Relaxed structures from a DFT study of Sn substituting for Si at the (112)[1-10] symmetric tilt grain boundary in C11b MoSi2

They can include metastable forms and reference structures, such as a clean host or a free molecule. Learned potentials proposed many of the starting structures, and made any amorphous part.

A slab (Mo56Si111Sn), relaxed in r2SCAN with the first 20 atoms held:
168
Lattice="9.056 0 0 4.528 9.0347 0 0 0 40.27" pbc="T T F"
Si 5.659 2.78 17.809
Si 10.187 2.78 17.809
Si 5.659 7.297 17.809
Si 10.187 7.297 17.809
Si 3.395 4.061 18.023
Si 7.923 4.061 18.023
Si 7.923 8.578 18.023
Si 12.451 8.578 18.023
Mo 1.131 0.563 19.155
Mo 5.659 0.563 19.155
Mo 5.659 5.081 19.155
Mo 10.187 5.081 19.155
Si 3.395 4.065 20.284
Si 7.923 4.065 20.284
Si 7.923 8.582 20.284
Si 12.451 8.582 20.284
Si 5.659 2.782 20.499
Si 10.187 2.782 20.499
Si 5.659 7.3 20.499
Si 10.187 7.3 20.499
Sn 1.131 0.577 5.504
Si 3.393 6.596 6.53
Si 7.922 6.598 6.529
Si 3.412 1.96 6.576
Si 7.902 1.964 6.575
Mo 5.657 2.812 7.293
Mo 10.185 2.841 7.327
Mo 5.657 7.35 7.262
Mo 10.185 7.32 7.296
Si 3.381 3.968 7.892
Si 7.934 3.969 7.893
Si 7.932 8.533 7.882
Si 12.439 8.532 7.882
Si 5.658 0.598 8.443
Si 5.657 5.097 8.426
Si 10.185 5.124 8.448
Si 1.129 0.607 8.455
Mo 3.385 1.729 9.191
Mo 7.93 1.729 9.191
Mo 3.4 6.251 9.184
Mo 7.914 6.252 9.184
Si 5.657 2.849 9.8
Si 10.185 2.851 9.831
Si 5.658 7.367 9.793
Si 10.185 7.364 9.809
Si 3.4 4.005 10.462
Si 7.915 4.005 10.462
Si 7.92 8.507 10.463
Si 12.452 8.507 10.463
Mo 1.13 0.602 11.138
Mo 5.658 0.604 11.128
Mo 5.658 5.115 11.135
Mo 10.186 5.121 11.133
Si 3.394 1.724 11.769
Si 7.922 1.724 11.769
Si 3.396 6.24 11.761
Si 7.92 6.24 11.761
Si 5.658 2.872 12.446
Si 5.658 7.386 12.445
Si 10.186 7.386 12.45
Si 10.186 2.87 12.452
Mo 3.392 3.996 13.075
Mo 7.924 3.996 13.075
Mo 7.923 8.513 13.073
Mo 12.449 8.513 13.073
Si 1.13 0.597 13.731
Si 5.658 0.598 13.729
Si 5.658 5.115 13.727
Si 10.186 5.115 13.731
Si 3.394 1.744 14.412
Si 7.922 1.744 14.412
Si 3.395 6.26 14.412
Si 7.921 6.26 14.412
Mo 5.658 2.866 15.065
Mo 10.186 2.866 15.068
Mo 5.658 7.383 15.065
Mo 10.186 7.383 15.065
Si 3.394 4.001 15.598
Si 7.922 4.001 15.598
Si 7.922 8.518 15.598
Si 12.45 8.518 15.598
Si 1.131 0.604 16.403
Si 5.659 0.605 16.402
Si 5.659 5.122 16.402
Si 10.187 5.122 16.403
Mo 3.395 1.738 16.956
Mo 7.922 1.738 16.956
Mo 3.395 6.256 16.956
Mo 7.922 6.256 16.956
Mo 3.395 1.741 21.354
Mo 7.923 1.741 21.354
Mo 3.395 6.258 21.354
Mo 7.923 6.258 21.354
Si 1.131 0.605 21.904
Si 5.659 0.605 21.903
Si 5.659 5.123 21.903
Si 10.187 5.123 21.903
Si 3.394 4.002 22.709
Si 7.923 4.002 22.709
Si 7.922 8.519 22.709
Si 12.451 8.519 22.709
Mo 5.658 2.866 23.244
Mo 10.186 2.866 23.244
Mo 5.658 7.384 23.244
Mo 10.186 7.383 23.244
Si 3.394 1.745 23.896
Si 7.922 1.745 23.896
Si 3.395 6.263 23.897
Si 7.922 6.263 23.897
Si 1.13 0.597 24.575
Si 5.658 0.597 24.573
Si 5.658 5.115 24.573
Si 10.186 5.115 24.574
Mo 3.394 3.997 25.236
Mo 7.922 3.997 25.236
Mo 7.922 8.514 25.237
Mo 12.45 8.514 25.237
Si 5.658 2.874 25.861
Si 10.186 2.873 25.859
Si 5.658 7.391 25.863
Si 10.186 7.39 25.86
Si 3.394 1.726 26.545
Si 7.922 1.726 26.545
Si 3.395 6.243 26.547
Si 7.921 6.243 26.547
Mo 1.13 0.605 27.172
Mo 5.658 0.603 27.174
Mo 5.658 5.122 27.172
Mo 10.186 5.123 27.173
Si 3.394 3.999 27.84
Si 7.922 3.999 27.84
Si 7.92 8.514 27.839
Si 12.452 8.514 27.839
Si 10.186 2.848 28.492
Si 5.658 2.85 28.502
Si 5.658 7.371 28.517
Si 10.186 7.364 28.502
Mo 3.398 1.727 29.132
Mo 7.918 1.727 29.132
Mo 3.392 6.243 29.139
Mo 7.924 6.243 29.139
Si 1.13 0.612 29.818
Si 5.658 0.599 29.788
Si 5.658 5.117 29.788
Si 10.186 5.121 29.8
Si 3.394 3.976 30.468
Si 7.922 3.976 30.468
Si 7.92 8.493 30.465
Si 12.452 8.493 30.465
Mo 5.658 2.859 31.076
Mo 10.186 2.859 31.051
Mo 5.658 7.383 31.05
Mo 10.186 7.368 31.076
Si 3.363 1.717 31.835
Si 7.953 1.717 31.834
Si 3.406 6.251 31.847
Si 7.911 6.251 31.846
Si 5.658 0.588 32.315
Si 5.658 5.129 32.335
Si 1.13 0.542 32.41
Si 10.186 5.103 32.367
Mo 3.385 3.923 32.973
Mo 7.93 3.923 32.973
Mo 7.94 8.487 32.958
Mo 12.431 8.487 32.958
Si 10.185 3.079 33.668
Si 10.186 7.747 33.741
Si 5.658 3.274 33.766
